Relaxed crystal structures

Co2CrAl (Fm-3m), relaxed in r2SCAN:
{"group": "Fm-3m", "cell": {"a": 5.665}, "sites": [["Co", "8c", 0.25, 0.25, 0.25], ["Cr", "4a", 0, 0, 0], ["Al", "4b", 0.5, 0.5, 0.5]]}
